Relaxed structures from a DFT study of the fcc Ir(001) / 6.8 O atoms per nm² / fcc Ir(001) junction

They can include metastable forms and reference structures, such as a clean host or a free molecule. Learned potentials proposed many of the starting structures, and made any amorphous part.

The stack (Ir79O4), relaxed in r2SCAN under constraints:
83
Lattice="7.69 0 0 0 7.69 0 0 0 31" pbc="T T F"
Ir 1.922 0 6.5
Ir 5.767 0 6.5
Ir 0 1.922 6.5
Ir 3.845 1.922 6.5
Ir 1.922 3.845 6.5
Ir 5.767 3.845 6.5
Ir 0 5.767 6.5
Ir 3.845 5.767 6.5
Ir 0 0 8.422
Ir 3.845 0 8.422
Ir 1.922 1.922 8.422
Ir 5.767 1.922 8.422
Ir 0 3.845 8.422
Ir 3.845 3.845 8.422
Ir 1.922 5.767 8.422
Ir 5.767 5.767 8.422
Ir 1.923 0 10.33
Ir 3.834 1.934 10.323
Ir 5.768 3.845 10.331
Ir 0.012 5.756 10.323
Ir 5.768 0 10.356
Ir 7.686 1.918 10.351
Ir 1.923 3.845 10.371
Ir 3.849 5.772 10.351
Ir 3.743 0.12 12.221
Ir 5.648 2.025 12.222
Ir 5.887 5.665 12.222
Ir 0.102 7.57 12.221
Ir 1.872 1.934 12.333
Ir 0.012 3.794 12.333
Ir 3.833 3.896 12.333
Ir 1.974 5.756 12.333
O 6.62 0.851 13.445
O 4.916 6.839 13.445
Ir 3.753 2.015 14.152
Ir 0.093 5.675 14.152
Ir 1.923 0 14.326
Ir 1.923 3.845 14.326
Ir 5.768 3.845 14.33
Ir 0.093 2.015 14.494
Ir 3.753 5.675 14.494
O 4.917 0.851 15.202
O 6.618 6.839 15.202
Ir 1.975 1.931 16.317
Ir 3.837 3.792 16.317
Ir 0.008 3.898 16.316
Ir 1.871 5.759 16.317
Ir 0.101 0.119 16.427
Ir 5.889 2.023 16.427
Ir 5.647 5.667 16.427
Ir 3.745 7.57 16.427
Ir 1.923 0 18.304
Ir 5.768 0 18.271
Ir 0.016 1.938 18.313
Ir 3.854 1.914 18.28
Ir 1.923 3.845 18.26
Ir 5.768 3.845 18.305
Ir 3.83 5.752 18.313
Ir 7.682 5.776 18.28
Ir 7.684 0.002 20.233
Ir 1.93 1.924 20.227
Ir 5.77 1.916 20.234
Ir 3.844 3.839 20.227
Ir 0.002 3.851 20.227
Ir 1.916 5.766 20.227
Ir 5.765 5.774 20.234
Ir 3.852 7.688 20.233
Ir 1.923 0 22.145
Ir 5.768 0 22.145
Ir 0.001 1.922 22.145
Ir 3.846 1.922 22.145
Ir 1.923 3.845 22.145
Ir 5.768 3.845 22.145
Ir 0.001 5.767 22.145
Ir 3.846 5.767 22.145
Ir 0.001 0 24.067
Ir 3.846 0 24.067
Ir 1.923 1.922 24.067
Ir 5.768 1.922 24.067
Ir 0.001 3.845 24.067
Ir 3.846 3.845 24.067
Ir 1.923 5.767 24.067
Ir 5.768 5.767 24.067

The stack (Ir78O4), relaxed in r2SCAN under constraints:
82
Lattice="7.69 0 0 0 7.69 0 0 0 31" pbc="T T F"
Ir 1.922 0 6.5
Ir 5.767 0 6.5
Ir 0 1.922 6.5
Ir 3.845 1.922 6.5
Ir 1.922 3.845 6.5
Ir 5.767 3.845 6.5
Ir 0 5.767 6.5
Ir 3.845 5.767 6.5
Ir 0 0 8.422
Ir 3.845 0 8.422
Ir 1.922 1.922 8.422
Ir 5.767 1.922 8.422
Ir 0 3.845 8.422
Ir 3.845 3.845 8.422
Ir 1.922 5.767 8.422
Ir 5.767 5.767 8.422
Ir 1.916 0.001 10.338
Ir 3.857 1.936 10.331
Ir 5.769 3.838 10.338
Ir 0.014 5.78 10.331
Ir 3.846 5.768 10.347
Ir 5.764 7.686 10.345
Ir 0.004 1.926 10.352
Ir 1.924 3.846 10.357
Ir 3.753 0.112 12.209
Ir 5.88 5.675 12.21
Ir 1.886 1.937 12.309
Ir 5.708 2.015 12.273
Ir 0.014 3.808 12.308
Ir 3.84 3.873 12.302
Ir 1.951 5.763 12.302
Ir 0.092 7.631 12.272
O 6.753 0.985 13.483
O 4.896 6.819 13.456
Ir 3.726 2 14.138
Ir 0.08 5.648 14.139
Ir 1.817 3.737 14.31
Ir 5.741 3.836 14.3
Ir 1.915 7.663 14.3
Ir 3.69 5.611 14.421
O 4.914 0.827 15.155
O 6.595 6.835 15.154
Ir 1.899 1.884 16.233
Ir 7.654 3.82 16.231
Ir 3.798 3.755 16.263
Ir 1.834 5.719 16.264
Ir 0.071 0.094 16.378
Ir 5.864 1.993 16.378
Ir 5.615 5.632 16.362
Ir 3.711 7.535 16.362
Ir 3.807 1.88 18.211
Ir 7.674 1.906 18.222
Ir 1.889 3.809 18.202
Ir 5.726 3.81 18.243
Ir 3.796 5.715 18.242
Ir 7.649 5.727 18.21
Ir 1.889 7.648 18.242
Ir 5.734 7.655 18.207
Ir 1.902 1.887 20.153
Ir 5.726 1.88 20.153
Ir 3.806 3.804 20.168
Ir 7.656 3.822 20.154
Ir 1.883 5.726 20.167
Ir 5.729 5.738 20.174
Ir 3.817 7.65 20.174
Ir 7.649 7.646 20.152
Ir 3.809 1.885 22.077
Ir 7.654 1.885 22.077
Ir 1.887 3.808 22.077
Ir 5.732 3.808 22.077
Ir 3.809 5.73 22.077
Ir 7.654 5.73 22.077
Ir 1.887 7.652 22.077
Ir 5.732 7.652 22.077
Ir 1.887 1.885 24
Ir 5.732 1.885 24
Ir 3.809 3.808 24
Ir 7.654 3.808 24
Ir 1.887 5.73 24
Ir 5.732 5.73 24
Ir 3.809 7.652 24
Ir 7.654 7.652 24

The stack (Ir78O4), relaxed in r2SCAN under constraints:
82
Lattice="7.69 0 0 0 7.69 0 0 0 31" pbc="T T F"
Ir 1.922 0 6.5
Ir 5.767 0 6.5
Ir 0 1.922 6.5
Ir 3.845 1.922 6.5
Ir 1.922 3.845 6.5
Ir 5.767 3.845 6.5
Ir 0 5.767 6.5
Ir 3.845 5.767 6.5
Ir 0 0 8.422
Ir 3.845 0 8.422
Ir 1.922 1.922 8.422
Ir 5.767 1.922 8.422
Ir 0 3.845 8.422
Ir 3.845 3.845 8.422
Ir 1.922 5.767 8.422
Ir 5.767 5.767 8.422
Ir 5.77 0.004 10.349
Ir 3.843 1.924 10.334
Ir 5.762 3.855 10.319
Ir 0.002 5.768 10.331
Ir 1.935 7.674 10.335
Ir 7.686 1.923 10.359
Ir 1.919 3.843 10.35
Ir 3.848 5.767 10.358
Ir 2.022 1.804 12.23
Ir 5.672 2.044 12.222
Ir 7.58 3.945 12.224
Ir 0.116 7.595 12.223
Ir 3.796 3.857 12.32
Ir 1.943 5.745 12.339
Ir 5.757 5.813 12.325
Ir 3.887 7.675 12.343
O 6.849 1.077 13.455
O 0.847 2.758 13.46
Ir 5.67 3.933 14.145
Ir 2.012 7.648 14.21
Ir 3.859 1.923 14.296
Ir 0.003 5.757 14.3
Ir 3.819 5.765 14.297
Ir 2.018 3.912 14.485
Ir 5.675 7.578 14.46
O 6.85 2.75 15.18
O 1 1.1 15.34
Ir 3.844 3.783 16.282
Ir 5.763 5.703 16.291
Ir 1.939 5.775 16.291
Ir 3.805 7.667 16.297
Ir 5.651 1.787 16.388
Ir 0.124 3.929 16.387
Ir 7.618 7.613 16.39
Ir 3.785 1.896 18.191
Ir 7.681 1.899 18.222
Ir 1.922 3.795 18.221
Ir 5.759 3.807 18.226
Ir 3.835 5.733 18.221
Ir 7.676 5.747 18.244
Ir 5.749 7.648 18.25
Ir 1.907 7.672 18.24
Ir 1.906 1.898 20.145
Ir 5.747 1.889 20.16
Ir 3.831 3.813 20.155
Ir 7.678 3.808 20.166
Ir 1.91 5.736 20.163
Ir 5.752 5.731 20.161
Ir 3.824 7.656 20.159
Ir 7.674 7.665 20.174
Ir 3.83 1.89 22.075
Ir 7.675 1.89 22.075
Ir 1.907 3.813 22.075
Ir 5.752 3.813 22.075
Ir 3.83 5.735 22.075
Ir 7.675 5.735 22.075
Ir 1.907 7.658 22.075
Ir 5.752 7.658 22.075
Ir 1.907 1.89 23.998
Ir 5.752 1.89 23.998
Ir 3.83 3.813 23.998
Ir 7.675 3.813 23.998
Ir 1.907 5.735 23.998
Ir 5.752 5.735 23.998
Ir 3.83 7.658 23.998
Ir 7.675 7.658 23.998

The stack (Ir78O4), relaxed in r2SCAN under constraints:
82
Lattice="7.69 0 0 0 7.69 0 0 0 31" pbc="T T F"
Ir 1.922 0 6.5
Ir 5.767 0 6.5
Ir 0 1.922 6.5
Ir 3.845 1.922 6.5
Ir 1.922 3.845 6.5
Ir 5.767 3.845 6.5
Ir 0 5.767 6.5
Ir 3.845 5.767 6.5
Ir 0 0 8.422
Ir 3.845 0 8.422
Ir 1.922 1.922 8.422
Ir 5.767 1.922 8.422
Ir 0 3.845 8.422
Ir 3.845 3.845 8.422
Ir 1.922 5.767 8.422
Ir 5.767 5.767 8.422
Ir 1.921 0.008 10.334
Ir 0.021 1.919 10.336
Ir 3.849 1.921 10.341
Ir 1.923 3.844 10.342
Ir 5.76 3.843 10.325
Ir 3.848 5.754 10.333
Ir 7.687 5.772 10.338
Ir 5.775 7.673 10.372
Ir 5.882 2 12.212
Ir 3.764 7.582 12.219
Ir 1.928 1.927 12.298
Ir 3.848 3.816 12.289
Ir 0 3.879 12.288
Ir 1.882 5.759 12.298
Ir 5.773 5.762 12.284
Ir 0.01 7.683 12.285
O 4.93 0.858 13.476
Ir 0.032 2 14.144
Ir 3.764 5.701 14.117
Ir 5.745 3.896 14.212
Ir 7.665 5.797 14.228
Ir 1.882 0.005 14.257
Ir 1.901 3.868 14.251
Ir 3.718 2.049 14.427
O 4.929 6.923 15.126
O 6.574 0.996 15.273
Ir 0.048 3.913 16.067
Ir 1.873 1.937 16.246
Ir 3.8 3.872 16.235
Ir 1.907 5.782 16.227
Ir 5.835 5.676 16.317
Ir 0.016 7.594 16.329
Ir 3.722 0.148 16.353
O 6.482 2.678 16.97
Ir 3.769 1.914 18.221
Ir 1.856 3.836 18.185
Ir 7.647 5.741 18.205
Ir 3.774 5.772 18.182
Ir 1.873 7.664 18.201
Ir 5.7 7.651 18.209
Ir 7.68 1.797 18.266
Ir 5.576 3.873 18.25
Ir 5.691 1.894 20.141
Ir 7.632 3.825 20.141
Ir 1.864 5.749 20.135
Ir 5.708 5.74 20.144
Ir 3.788 7.678 20.15
Ir 1.853 1.912 20.155
Ir 3.765 3.821 20.155
Ir 7.616 7.661 20.159
Ir 3.782 1.904 22.064
Ir 7.627 1.904 22.064
Ir 1.859 3.826 22.064
Ir 5.704 3.826 22.064
Ir 3.782 5.749 22.064
Ir 7.627 5.749 22.064
Ir 1.859 7.671 22.064
Ir 5.704 7.671 22.064
Ir 1.859 1.904 23.987
Ir 5.704 1.904 23.987
Ir 3.782 3.826 23.987
Ir 7.627 3.826 23.987
Ir 1.859 5.749 23.987
Ir 5.704 5.749 23.987
Ir 3.782 7.671 23.987
Ir 7.627 7.671 23.987

The stack (Ir78O4), relaxed in r2SCAN under constraints:
82
Lattice="7.69 0 0 0 7.69 0 0 0 31" pbc="T T F"
Ir 1.922 0 6.5
Ir 5.767 0 6.5
Ir 0 1.922 6.5
Ir 3.845 1.922 6.5
Ir 1.922 3.845 6.5
Ir 5.767 3.845 6.5
Ir 0 5.767 6.5
Ir 3.845 5.767 6.5
Ir 0 0 8.422
Ir 3.845 0 8.422
Ir 1.922 1.922 8.422
Ir 5.767 1.922 8.422
Ir 0 3.845 8.422
Ir 3.845 3.845 8.422
Ir 1.922 5.767 8.422
Ir 5.767 5.767 8.422
Ir 5.766 0.008 10.331
Ir 0.001 1.929 10.336
Ir 3.85 1.918 10.338
Ir 1.911 3.842 10.329
Ir 5.776 3.847 10.335
Ir 0.007 5.761 10.341
Ir 1.925 7.685 10.336
Ir 3.835 5.77 10.351
Ir 1.942 1.907 12.246
Ir 5.786 1.926 12.276
Ir 0.001 3.831 12.294
Ir 3.834 3.855 12.256
Ir 1.944 5.75 12.301
Ir 5.728 5.793 12.251
Ir 0.005 7.683 12.251
Ir 3.851 7.674 12.303
Ir 0.137 1.785 14.144
Ir 2.029 3.733 14.131
Ir 5.573 4.041 14.113
Ir 7.552 5.867 14.114
Ir 5.741 0.039 14.205
Ir 3.885 1.923 14.218
Ir 1.977 7.583 14.224
O 6.772 2.987 15.274
O 0.826 4.674 15.335
Ir 2 1.808 16.049
Ir 5.587 5.851 15.969
Ir 3.829 3.827 16.209
Ir 3.835 7.66 16.198
Ir 7.677 7.669 16.222
Ir 5.663 1.814 16.371
Ir 2.006 5.835 16.353
O 6.768 4.706 17.046
O 0.82 2.985 17.066
Ir 3.884 5.76 18.145
Ir 1.921 0.016 18.192
Ir 3.787 1.882 18.2
Ir 5.756 7.624 18.205
Ir 7.561 1.801 18.3
Ir 5.657 3.706 18.294
Ir 2.007 3.943 18.29
Ir 0.087 5.841 18.291
Ir 3.831 7.669 20.138
Ir 1.905 1.898 20.176
Ir 5.748 1.889 20.199
Ir 3.831 3.813 20.181
Ir 7.678 3.82 20.169
Ir 5.76 5.738 20.162
Ir 1.919 5.751 20.192
Ir 7.679 7.663 20.191
Ir 3.832 1.895 22.096
Ir 7.677 1.895 22.096
Ir 1.91 3.818 22.096
Ir 5.755 3.818 22.096
Ir 3.832 5.74 22.096
Ir 7.677 5.74 22.096
Ir 1.91 7.663 22.096
Ir 5.755 7.663 22.096
Ir 1.91 1.895 24.019
Ir 5.755 1.895 24.019
Ir 3.832 3.818 24.019
Ir 7.677 3.818 24.019
Ir 1.91 5.74 24.019
Ir 5.755 5.74 24.019
Ir 3.832 7.663 24.019
Ir 7.677 7.663 24.019

The stack (Ir78O4), relaxed in r2SCAN under constraints:
82
Lattice="7.69 0 0 0 7.69 0 0 0 31" pbc="T T F"
Ir 1.922 0 6.5
Ir 5.767 0 6.5
Ir 0 1.922 6.5
Ir 3.845 1.922 6.5
Ir 1.922 3.845 6.5
Ir 5.767 3.845 6.5
Ir 0 5.767 6.5
Ir 3.845 5.767 6.5
Ir 0 0 8.422
Ir 3.845 0 8.422
Ir 1.922 1.922 8.422
Ir 5.767 1.922 8.422
Ir 0 3.845 8.422
Ir 3.845 3.845 8.422
Ir 1.922 5.767 8.422
Ir 5.767 5.767 8.422
Ir 5.769 0.007 10.317
Ir 7.688 1.915 10.341
Ir 5.77 3.853 10.341
Ir 3.848 5.776 10.338
Ir 7.689 5.761 10.317
Ir 1.92 7.681 10.338
Ir 3.835 1.921 10.359
Ir 1.933 3.846 10.359
Ir 1.94 1.915 12.288
Ir 5.757 1.913 12.272
Ir 0.011 3.854 12.272
Ir 3.828 3.852 12.288
Ir 1.922 5.773 12.287
Ir 5.764 5.77 12.254
Ir 0.004 7.687 12.254
Ir 3.846 7.684 12.287
Ir 7.597 1.852 14.095
Ir 5.861 3.915 14.095
Ir 1.929 0 14.238
Ir 3.809 1.827 14.221
Ir 1.959 3.94 14.221
Ir -0.001 5.783 14.201
Ir 3.839 5.767 14.238
Ir 5.769 7.673 14.201
O 5.097 2.731 15.464
O 0.671 3.036 15.464
Ir 5.72 5.821 16.041
Ir 0.048 7.636 16.041
Ir 1.938 5.784 16.214
Ir 3.83 7.672 16.214
Ir 1.975 1.877 16.395
Ir 3.793 3.89 16.395
O 6.579 1.251 16.968
O 6.879 4.516 16.968
Ir 3.829 1.922 18.232
Ir 1.939 3.845 18.232
Ir 0.096 5.8 18.214
Ir 3.846 5.775 18.195
Ir 1.922 7.682 18.195
Ir 5.672 7.657 18.214
Ir 0.07 2.015 18.337
Ir 5.698 3.752 18.337
Ir 3.839 0 20.162
Ir 1.924 1.915 20.191
Ir 5.763 1.911 20.179
Ir 0.005 3.856 20.179
Ir 3.844 3.852 20.191
Ir 1.929 5.767 20.162
Ir 5.759 5.788 20.167
Ir 0.009 7.669 20.167
Ir 1.923 0 22.091
Ir 5.768 0 22.091
Ir 0 1.922 22.091
Ir 3.845 1.922 22.091
Ir 1.923 3.845 22.091
Ir 5.768 3.845 22.091
Ir 0 5.767 22.091
Ir 3.845 5.767 22.091
Ir 0 0 24.014
Ir 3.845 0 24.014
Ir 1.923 1.922 24.014
Ir 5.768 1.922 24.014
Ir 0 3.845 24.014
Ir 3.845 3.845 24.014
Ir 1.923 5.767 24.014
Ir 5.768 5.767 24.014

The stack (Ir78O4), relaxed in r2SCAN under constraints:
82
Lattice="7.69 0 0 0 7.69 0 0 0 31" pbc="T T F"
Ir 1.922 0 6.5
Ir 5.767 0 6.5
Ir 0 1.922 6.5
Ir 3.845 1.922 6.5
Ir 1.922 3.845 6.5
Ir 5.767 3.845 6.5
Ir 0 5.767 6.5
Ir 3.845 5.767 6.5
Ir 0 0 8.422
Ir 3.845 0 8.422
Ir 1.922 1.922 8.422
Ir 5.767 1.922 8.422
Ir 0 3.845 8.422
Ir 3.845 3.845 8.422
Ir 1.922 5.767 8.422
Ir 5.767 5.767 8.422
Ir 1.899 0.012 10.335
Ir 3.833 1.946 10.334
Ir 7.669 1.908 10.335
Ir 1.936 3.866 10.334
Ir 3.87 5.77 10.336
Ir 5.765 7.665 10.336
Ir 5.765 3.854 10.353
Ir 7.681 5.77 10.353
Ir 3.812 0.033 12.156
Ir 1.907 1.939 12.187
Ir 5.805 2.018 12.279
Ir 0.011 3.835 12.298
Ir 3.862 3.869 12.283
Ir 1.827 5.73 12.279
Ir 7.666 7.673 12.28
Ir 5.77 5.765 12.369
O 4.699 1.032 13.612
O 2.812 6.838 13.613
Ir 0.044 1.878 14.097
Ir 1.966 3.799 14.097
Ir 5.912 3.744 14.32
Ir 0.102 5.622 14.322
Ir 4.049 5.567 14.535
Ir 5.969 7.486 14.535
O 1.311 0.643 15.022
O 3.201 2.532 15.022
Ir 0.243 3.602 16.269
Ir 2.148 5.502 16.349
Ir 5.999 5.534 16.341
Ir 6.033 1.697 16.351
Ir 4.184 3.644 16.359
Ir 0.2 7.349 16.359
Ir 4.102 7.432 16.448
Ir 2.197 1.648 16.477
Ir 0.244 1.699 18.279
Ir 4.113 1.673 18.283
Ir 2.144 3.6 18.278
Ir 6.019 3.603 18.268
Ir 0.243 5.515 18.269
Ir 4.073 5.507 18.288
Ir 2.172 7.423 18.284
Ir 6.027 7.461 18.289
Ir 2.162 1.683 20.19
Ir 6.012 1.679 20.225
Ir 0.239 3.606 20.215
Ir 4.091 3.611 20.208
Ir 2.165 5.523 20.226
Ir 6.007 5.527 20.226
Ir 0.232 7.443 20.208
Ir 4.088 7.445 20.228
Ir 0.242 1.68 22.133
Ir 4.087 1.68 22.133
Ir 2.165 3.602 22.133
Ir 6.01 3.602 22.133
Ir 0.242 5.525 22.133
Ir 4.087 5.525 22.133
Ir 2.165 7.447 22.133
Ir 6.01 7.447 22.133
Ir 2.165 1.68 24.055
Ir 6.01 1.68 24.055
Ir 0.242 3.602 24.055
Ir 4.087 3.602 24.055
Ir 2.165 5.525 24.055
Ir 6.01 5.525 24.055
Ir 0.242 7.447 24.055
Ir 4.087 7.447 24.055

The stack (Ir79O4), relaxed in r2SCAN under constraints:
83
Lattice="7.69 0 0 0 7.69 0 0 0 31" pbc="T T F"
Ir 1.922 0 6.5
Ir 5.767 0 6.5
Ir 0 1.922 6.5
Ir 3.845 1.922 6.5
Ir 1.922 3.845 6.5
Ir 5.767 3.845 6.5
Ir 0 5.767 6.5
Ir 3.845 5.767 6.5
Ir 0 0 8.422
Ir 3.845 0 8.422
Ir 1.922 1.922 8.422
Ir 5.767 1.922 8.422
Ir 0 3.845 8.422
Ir 3.845 3.845 8.422
Ir 1.922 5.767 8.422
Ir 5.767 5.767 8.422
Ir 5.776 0.004 10.341
Ir 3.839 1.926 10.326
Ir 1.92 3.841 10.339
Ir 5.757 3.844 10.334
Ir 0.005 5.774 10.334
Ir 3.848 5.764 10.349
Ir 1.927 7.682 10.341
Ir 7.681 1.924 10.35
Ir 7.665 3.861 12.246
Ir 3.868 0.025 12.255
Ir 1.935 1.894 12.283
Ir 5.755 1.924 12.279
Ir 3.836 3.833 12.292
Ir 1.919 5.773 12.28
Ir 5.805 5.769 12.278
Ir 0.013 7.686 12.302
Ir 1.788 3.721 14.065
Ir 3.988 5.87 14.091
Ir 7.577 2.021 14.155
Ir 2.043 7.603 14.171
Ir 5.827 0.023 14.271
Ir 3.85 1.935 14.262
Ir 5.706 3.863 14.279
Ir 0.009 5.79 14.27
O 2.861 4.766 15.305
O 1.026 1.037 15.418
Ir 7.595 3.923 16.089
Ir 3.9 7.594 16.091
Ir 5.767 1.878 16.232
Ir 5.717 5.717 16.318
Ir 3.978 3.676 16.46
Ir 1.754 5.887 16.482
Ir 7.513 7.579 16.478
O 1.063 2.75 17.133
O 2.728 1.039 17.171
Ir 5.778 3.83 18.313
Ir 7.603 5.712 18.343
Ir 3.807 5.772 18.271
Ir 5.655 7.655 18.296
Ir 7.55 1.799 18.392
Ir 3.894 1.99 18.428
Ir 2.001 3.913 18.394
Ir 1.745 7.591 18.439
Ir 1.874 1.907 20.289
Ir 5.719 1.89 20.302
Ir 3.802 3.836 20.306
Ir 7.639 3.814 20.29
Ir 1.865 5.733 20.306
Ir 5.705 5.745 20.272
Ir 3.783 7.658 20.289
Ir 7.621 7.665 20.317
Ir 3.79 1.897 22.215
Ir 7.635 1.897 22.215
Ir 1.868 3.82 22.215
Ir 5.713 3.82 22.215
Ir 3.79 5.742 22.215
Ir 7.635 5.742 22.215
Ir 1.868 7.665 22.215
Ir 5.713 7.665 22.215
Ir 1.868 1.897 24.138
Ir 5.713 1.897 24.138
Ir 3.79 3.82 24.138
Ir 7.635 3.82 24.138
Ir 1.868 5.742 24.138
Ir 5.713 5.742 24.138
Ir 3.79 7.665 24.138
Ir 7.635 7.665 24.138

The stack (Ir78O4), relaxed in r2SCAN under constraints:
82
Lattice="7.69 0 0 0 7.69 0 0 0 31" pbc="T T F"
Ir 1.922 0 6.5
Ir 5.767 0 6.5
Ir 0 1.922 6.5
Ir 3.845 1.922 6.5
Ir 1.922 3.845 6.5
Ir 5.767 3.845 6.5
Ir 0 5.767 6.5
Ir 3.845 5.767 6.5
Ir 0 0 8.422
Ir 3.845 0 8.422
Ir 1.922 1.922 8.422
Ir 5.767 1.922 8.422
Ir 0 3.845 8.422
Ir 3.845 3.845 8.422
Ir 1.922 5.767 8.422
Ir 5.767 5.767 8.422
Ir 0.005 1.928 10.32
Ir 1.927 3.844 10.331
Ir 3.86 5.78 10.336
Ir 1.923 7.687 10.344
Ir 5.76 7.684 10.341
Ir 3.854 1.926 10.359
Ir 5.768 3.844 10.358
Ir 7.686 5.768 10.351
Ir 7.592 0.104 12.212
Ir 1.85 1.996 12.23
Ir 2.052 5.695 12.217
Ir 5.723 1.932 12.321
Ir 3.869 3.841 12.291
Ir 7.678 3.858 12.289
Ir 5.797 5.746 12.34
Ir 3.953 7.601 12.29
O 2.836 0.904 13.433
O 1.089 6.849 13.461
Ir 7.573 1.986 14.138
Ir 1.873 3.883 14.144
Ir 5.732 3.777 14.26
Ir 3.877 5.722 14.32
Ir 5.749 7.656 14.327
Ir 7.61 5.611 14.439
O 3.12 2.604 15.004
O 1.091 0.77 15.106
Ir 5.839 1.791 16.26
Ir 0.069 3.697 16.267
Ir 4.001 3.786 16.311
Ir 1.983 5.627 16.278
Ir 5.779 5.654 16.277
Ir 3.911 7.542 16.335
Ir 7.648 7.457 16.357
Ir 2.043 1.801 16.463
Ir 0.05 1.799 18.221
Ir 3.939 1.777 18.236
Ir 1.957 3.725 18.243
Ir 5.83 3.715 18.212
Ir 0.057 5.628 18.227
Ir 3.881 5.636 18.226
Ir 1.987 7.541 18.22
Ir 5.82 7.571 18.236
Ir 1.971 1.799 20.143
Ir 5.824 1.798 20.176
Ir 0.049 3.719 20.17
Ir 3.903 3.729 20.152
Ir 1.973 5.644 20.178
Ir 5.82 5.64 20.172
Ir 0.045 7.557 20.164
Ir 3.894 7.567 20.177
Ir 0.052 1.797 22.083
Ir 3.897 1.797 22.083
Ir 1.974 3.72 22.083
Ir 5.819 3.72 22.083
Ir 0.052 5.642 22.083
Ir 3.897 5.642 22.083
Ir 1.974 7.565 22.083
Ir 5.819 7.565 22.083
Ir 1.974 1.797 24.005
Ir 5.819 1.797 24.005
Ir 0.052 3.72 24.005
Ir 3.897 3.72 24.005
Ir 1.974 5.642 24.005
Ir 5.819 5.642 24.005
Ir 0.052 7.565 24.005
Ir 3.897 7.565 24.005

The stack (Ir78O4), relaxed in r2SCAN under constraints:
82
Lattice="7.69 0 0 0 7.69 0 0 0 31" pbc="T T F"
Ir 1.922 0 6.5
Ir 5.767 0 6.5
Ir 0 1.922 6.5
Ir 3.845 1.922 6.5
Ir 1.922 3.845 6.5
Ir 5.767 3.845 6.5
Ir 0 5.767 6.5
Ir 3.845 5.767 6.5
Ir 0 0 8.422
Ir 3.845 0 8.422
Ir 1.922 1.922 8.422
Ir 5.767 1.922 8.422
Ir 0 3.845 8.422
Ir 3.845 3.845 8.422
Ir 1.922 5.767 8.422
Ir 5.767 5.767 8.422
Ir 5.765 0 10.344
Ir 3.839 1.914 10.341
Ir 1.935 3.847 10.348
Ir 5.749 3.852 10.345
Ir 0.002 5.769 10.321
Ir 1.933 7.684 10.331
Ir 7.688 1.921 10.354
Ir 3.847 5.767 10.36
Ir 2.005 1.813 12.248
Ir 5.66 2.047 12.219
Ir 7.571 3.934 12.178
Ir 0.11 7.6 12.222
Ir 1.957 5.716 12.305
Ir 5.758 5.785 12.31
Ir 3.897 7.674 12.335
Ir 3.834 3.837 12.352
O 6.806 1.094 13.465
O 0.751 2.761 13.469
Ir 0.049 5.787 14.144
Ir 2.043 7.553 14.171
Ir 3.888 1.939 14.328
Ir 3.862 5.679 14.27
Ir 1.987 3.889 14.469
Ir 5.631 7.584 14.477
O 6.517 4.464 15.024
O 0.802 1.011 15.14
Ir 3.82 3.794 16.307
Ir 1.852 5.747 16.302
Ir 5.601 5.71 16.335
Ir 3.749 7.656 16.3
Ir 5.667 1.846 16.386
Ir 1.946 1.987 16.401
Ir 7.684 3.71 16.414
Ir 7.508 7.545 16.391
Ir 7.618 1.863 18.244
Ir 1.856 7.64 18.245
Ir 3.776 1.867 18.272
Ir 1.859 3.816 18.279
Ir 5.701 3.776 18.255
Ir 3.772 5.716 18.251
Ir 7.643 5.72 18.274
Ir 5.687 7.624 18.271
Ir 1.869 1.872 20.197
Ir 5.712 1.869 20.211
Ir 3.794 3.793 20.205
Ir 7.634 3.786 20.197
Ir 1.861 5.718 20.201
Ir 5.7 5.717 20.187
Ir 3.775 7.638 20.205
Ir 7.624 7.63 20.19
Ir 3.784 1.868 22.117
Ir 7.629 1.868 22.117
Ir 1.861 3.791 22.117
Ir 5.706 3.791 22.117
Ir 3.784 5.713 22.117
Ir 7.629 5.713 22.117
Ir 1.861 7.636 22.117
Ir 5.706 7.636 22.117
Ir 1.861 1.868 24.039
Ir 5.706 1.868 24.039
Ir 3.784 3.791 24.039
Ir 7.629 3.791 24.039
Ir 1.861 5.713 24.039
Ir 5.706 5.713 24.039
Ir 3.784 7.636 24.039
Ir 7.629 7.636 24.039
